Relaxed surfaces of Mg4HgS5 (R3m)

Miller indices refer to the conventional cell with roughly a = 4.1 Å, c = 49.8 Å. A slab's termination, or an adsorbate's site, needn't be the most stable one. Unless it was free, the lattice is the bulk crystal's, which may come from another functional.

A (11-20) slab (6 Hg, 24 Mg and 30 S atoms), relaxed in r2SCAN:
60
Lattice="7.0043 0 0 2.3348 16.4778 0 0 0 24.4299" pbc="T T F"
S 2.358 14.028 6.737
S 4.7 0.76 7.138
S 7.015 7.273 7.144
S 4.653 10.448 7.07
S 2.351 4.013 7.153
Hg 4.386 12.841 7.502
Mg 9.148 16.271 7.55
Mg 4.469 3.063 7.588
Mg 2.122 6.317 7.598
Mg 6.807 9.581 7.569
Hg 8.224 13.179 8.801
Mg 1.217 3.231 9.143
Mg 5.891 6.511 9.15
Mg 3.545 9.781 9.129
Mg 5.887 16.462 9.118
S 1.223 0.772 9.235
S 3.567 7.325 9.249
S 8.238 10.61 9.203
S 5.862 14.019 9.175
S 5.903 4.057 9.255
S 2.354 14.028 11.052
S 4.705 0.783 11.178
S 2.384 4.056 11.183
S 7.073 7.337 11.176
Mg 7.081 9.808 11.237
S 4.735 10.538 11.169
Mg 4.713 3.244 11.26
Mg 2.394 6.52 11.267
Hg 4.724 13.101 11.333
Mg 2.37 16.467 11.257
Hg 8.227 13.101 13.097
Mg 1.21 3.244 13.17
S 5.887 4.056 13.247
Mg 5.896 6.52 13.163
Mg 3.579 9.808 13.193
Mg 5.872 16.467 13.173
S 1.203 0.783 13.252
S 3.571 7.337 13.254
S 8.237 10.538 13.261
S 5.856 14.028 13.378
S 4.725 0.772 15.195
S 2.401 4.057 15.175
S 7.069 7.325 15.181
S 4.736 10.61 15.227
Mg 4.719 3.231 15.287
Mg 2.389 6.511 15.28
Mg 7.047 9.781 15.301
S 2.359 14.019 15.255
Mg 2.385 16.462 15.312
Hg 4.722 13.179 15.629
Mg 0.967 3.063 16.842
Mg 5.624 6.317 16.832
Mg 3.305 9.581 16.861
Hg 7.888 12.841 16.928
Mg 5.646 16.271 16.88
S 1.198 0.76 17.292
S 5.853 4.013 17.276
S 3.512 7.273 17.286
S 8.155 10.448 17.36
S 5.861 14.028 17.693

A (0 1 -1 20) slab (6 Hg, 24 Mg and 30 S atoms), relaxed in r2SCAN with the first 20 atoms held:
60
Lattice="4.044 0 0 0 28.5769 0 0 0 24.6215" pbc="T T F"
S 0 9.818 11.199
Mg 2.022 2.742 11.295
S 0 4.153 11.27
Mg 2.022 8.43 11.256
Hg 2.022 14.149 11.261
Mg 2.022 25.632 11.335
S 0 27.043 11.31
S 0 15.678 11.403
Mg 2.022 19.951 11.383
S 0 21.356 11.351
S 2.022 6.957 13.218
S 2.022 1.292 13.289
Mg 0 5.569 13.276
Hg 0 11.288 13.28
S 2.022 24.182 13.33
Mg 0 28.457 13.314
S 2.022 12.817 13.423
Mg 0 17.089 13.403
S 2.022 18.495 13.37
Mg 0 22.771 13.355
S 0 15.554 7.064
S 0 21.708 7.138
S 0 4.176 7.225
S 0 9.849 7.184
S 0 27.073 7.261
Mg 2.022 3.028 7.649
Mg 2.022 8.702 7.607
Mg 2.022 14.47 7.65
Mg 2.022 25.925 7.675
Hg 2.022 20.446 7.761
Hg 0 16.976 9.118
Mg 0 5.555 9.217
Mg 0 11.238 9.166
S 2.022 12.633 9.198
S 2.022 1.281 9.313
S 2.022 6.964 9.278
Mg 0 22.814 9.32
Mg 0 28.45 9.255
S 2.022 18.552 9.365
S 2.022 24.199 9.364
S 0 4.045 15.201
S 0 21.328 15.344
S 0 27.006 15.3
Mg 2.022 2.655 15.36
S 0 9.832 15.413
S 0 15.646 15.389
Mg 2.022 19.92 15.412
Mg 2.022 25.601 15.37
Hg 2.022 8.253 15.483
Mg 2.022 14.242 15.459
Mg 0 0.169 16.971
Hg 0 5.79 16.972
Mg 0 11.677 16.953
Mg 0 17.418 17.027
Mg 0 23.099 16.985
S 2.022 1.319 17.371
S 2.022 12.817 17.404
S 2.022 18.571 17.427
S 2.022 24.252 17.386
S 2.022 7.005 17.704

A (11-23) slab (6 Hg, 24 Mg and 30 S atoms), relaxed in r2SCAN with the first 23 atoms held:
60
Lattice="7.0043 0 0 -1.1674 16.6014 0 0 0 26.0512" pbc="T T F"
Mg 3.502 8.91 10.772
S 1.167 9.658 10.864
Hg 1.167 12.187 11.174
S 5.837 13.177 11.295
Mg 5.837 15.606 11.593
S 3.502 16.385 11.689
Mg 4.67 2.218 11.988
S 2.335 3.005 12.084
Mg 2.335 5.439 12.383
S 0 6.226 12.48
Mg 0 8.663 12.779
S 4.67 9.412 12.87
Hg 4.67 11.94 13.181
S 2.335 12.931 13.302
Mg 2.335 15.36 13.6
S 0 16.138 13.696
Mg 1.167 1.971 13.995
S 5.837 2.759 14.091
Mg 5.837 5.193 14.39
S 3.502 5.98 14.487
Mg 3.502 8.417 14.786
S 1.167 9.165 14.877
Hg 1.167 11.694 15.188
S 5.693 13.583 6.905
S 4.522 0.214 7.615
Hg 0.796 13.434 7.841
Mg 5.421 15.77 7.919
S 2.282 3.416 8.036
Mg 4.412 2.466 8.326
S -0.057 6.601 8.419
Mg 2.075 5.65 8.75
S 4.584 9.775 8.73
Mg -0.284 8.819 9.127
Hg 4.982 12.136 9.146
S 2.589 13.419 9.318
Mg 2.351 15.876 9.609
S -0.031 16.538 9.62
Mg 1.189 2.413 9.955
S 5.866 3.208 10.089
Mg 5.851 5.648 10.369
S 3.525 6.468 10.483
S 5.737 12.48 15.378
Mg 5.909 14.88 15.608
S 3.61 15.843 15.616
Mg 4.723 1.662 16.032
S 2.4 2.482 16.02
Mg 2.342 4.9 16.427
S 0.037 5.791 16.459
S 4.743 8.738 16.919
Mg 0.196 8.273 16.984
Mg 2.187 14.718 17.172
Mg 0.973 1.268 17.541
Hg 3.466 10.687 17.482
S 1.907 12.414 17.609
S 0.038 15.545 17.652
Mg 5.653 4.5 17.957
S 5.873 2.16 18.089
S 3.48 5.194 18.536
Mg 3.268 7.523 18.496
S 1.461 8.884 18.851

A (11-26) slab (6 Hg, 24 Mg and 30 S atoms), relaxed in r2SCAN with the first 25 atoms held:
60
Lattice="7.0043 0 0 2.3348 16.9667 0 0 0 27.4587" pbc="T T F"
S 2.335 11.689 11.325
Mg 5.837 3.876 11.49
S 3.502 4.647 11.679
Mg 2.335 14.065 11.909
S 7.004 14.827 12.095
Mg 3.502 7.031 12.264
S 1.167 7.763 12.444
Mg 4.67 0.242 12.68
S 2.335 1.013 12.869
Hg 8.172 10.238 13.051
S 5.837 11.207 13.289
Mg 2.335 3.394 13.454
S 7.004 4.165 13.643
Mg 5.837 13.583 13.872
S 3.502 14.345 14.059
Mg 7.004 6.549 14.228
S 4.67 7.281 14.408
Mg 3.502 16.727 14.644
S 5.837 0.531 14.833
Hg 4.67 9.756 15.015
S 2.335 10.725 15.253
Mg 5.837 2.912 15.417
S 3.502 3.683 15.606
Mg 2.335 13.102 15.836
S 7.004 13.863 16.023
S 2.336 13.09 6.727
Hg 4.354 12.535 7.781
S 6.844 15.789 8.112
Mg 9.062 15.062 8.159
S 2.206 1.938 8.891
Hg 8.501 11.981 8.972
Mg 4.333 0.973 9.108
S 5.963 12.084 9.398
S 6.902 5.075 9.653
Mg 2.023 4.081 9.879
Mg 5.878 14.536 9.967
S 3.5 15.266 10.077
S 4.519 8.15 10.311
Mg 6.685 7.195 10.641
Mg 1.169 0.723 10.721
S 5.838 1.474 10.903
Hg 4.65 10.34 11.32
Mg 3.603 6.067 16.31
S 1.213 6.76 16.324
S 2.36 0.089 16.74
Hg 7.7 9.111 16.677
Mg 7.014 16.26 16.68
S 5.66 10.162 17.374
Mg 5.562 12.53 17.404
Mg 2.35 2.474 17.468
S 7.036 3.26 17.495
S 3.444 13.378 17.959
Mg 3.263 15.726 18.159
Mg 6.943 5.651 18.327
S 4.702 6.488 18.335
S 8.153 16.547 18.772
Mg 5.613 1.948 18.934
S 3.488 2.712 19.557
Mg 3.287 5.113 19.674
S 1.17 5.848 20.32
